Relaxed crystal structures

TiNbVAl (F-43m), relaxed in r2SCAN:
{"group": "F-43m", "cell": {"a": 6.383}, "sites": [["Al", "4a", 0, 0, 0], ["Nb", "4b", 0.5, 0.5, 0.5], ["V", "4c", 0.25, 0.25, 0.25], ["Ti", "4d", 0.75, 0.75, 0.75]]}

LiNbFeAl (F-43m), relaxed in r2SCAN:
{"group": "F-43m", "cell": {"a": 6.009}, "sites": [["Al", "4a", 0, 0, 0], ["Nb", "4b", 0.5, 0.5, 0.5], ["Fe", "4c", 0.25, 0.25, 0.25], ["Li", "4d", 0.75, 0.75, 0.75]]}

TiNbVIn (F-43m), relaxed in r2SCAN:
{"group": "F-43m", "cell": {"a": 6.557}, "sites": [["In", "4a", 0, 0, 0], ["Nb", "4b", 0.5, 0.5, 0.5], ["V", "4c", 0.25, 0.25, 0.25], ["Ti", "4d", 0.75, 0.75, 0.75]]}

ScNbV4In2 (P4/mmm), relaxed in r2SCAN:
{"group": "P4/mmm", "cell": {"a": 4.639, "c": 6.638}, "sites": [["Nb", "1a", 0, 0, 0], ["Sc", "1d", 0.5, 0.5, 0.5], ["In", "1c", 0.5, 0.5, 0], ["In", "1b", 0, 0, 0.5], ["V", "4i", 0, 0.5, 0.234]]}

NbV4Ga3 (P4/mmm), relaxed in r2SCAN:
{"group": "P4/mmm", "cell": {"a": 4.34, "c": 6.317}, "sites": [["Nb", "1a", 0, 0, 0], ["Ga", "1d", 0.5, 0.5, 0.5], ["Ga", "1c", 0.5, 0.5, 0], ["Ga", "1b", 0, 0, 0.5], ["V", "4i", 0, 0.5, 0.2525]]}

TiNbVIn (P4/mmm), relaxed in r2SCAN:
{"group": "P4/mmm", "cell": {"a": 4.619, "c": 13.175}, "sites": [["Nb", "1a", 0, 0, 0], ["In", "1c", 0.5, 0.5, 0], ["V", "4i", 0, 0.5, 0.1216], ["In", "2g", 0, 0, 0.2457], ["Nb", "2h", 0.5, 0.5, 0.241], ["Ti", "4i", 0, 0.5, 0.3731], ["Nb", "1b", 0, 0, 0.5], ["In", "1d", 0.5, 0.5, 0.5]]}

NbV4Ga3 (Im-3m), relaxed in r2SCAN:
{"group": "Im-3m", "cell": {"a": 6.204}, "sites": [["Nb", "2a", 0, 0, 0], ["Ga", "6b", 0, 0.5, 0.5], ["V", "8c", 0.25, 0.25, 0.25]]}

LiNb3V8In4 (Pm-3m), relaxed in r2SCAN:
{"group": "Pm-3m", "cell": {"a": 6.474}, "sites": [["Li", "1a", 0, 0, 0], ["Nb", "3c", 0, 0.5, 0.5], ["In", "1b", 0.5, 0.5, 0.5], ["In", "3d", 0.5, 0, 0], ["V", "8g", 0.2519, 0.2519, 0.2519]]}

NbV4Ga3 (Cmmm), relaxed in r2SCAN:
{"group": "Cmmm", "cell": {"a": 8.395, "b": 8.11, "c": 3.419}, "sites": [["Nb", "2a", 0, 0, 0], ["Ga", "2b", 0.5, 0, 0], ["Ga", "4h", 0.2535, 0, 0.5], ["V", "4e", 0.25, 0.25, 0], ["V", "4j", 0, 0.2529, 0.5]]}

NbMn2Ga5 (P4/mmm), relaxed in r2SCAN:
{"group": "P4/mmm", "cell": {"a": 3.814, "c": 8.107}, "sites": [["Nb", "1a", 0, 0, 0], ["Ga", "1c", 0.5, 0.5, 0], ["Ga", "4i", 0, 0.5, 0.2705], ["Mn", "1b", 0, 0, 0.5], ["Mn", "1d", 0.5, 0.5, 0.5]]}
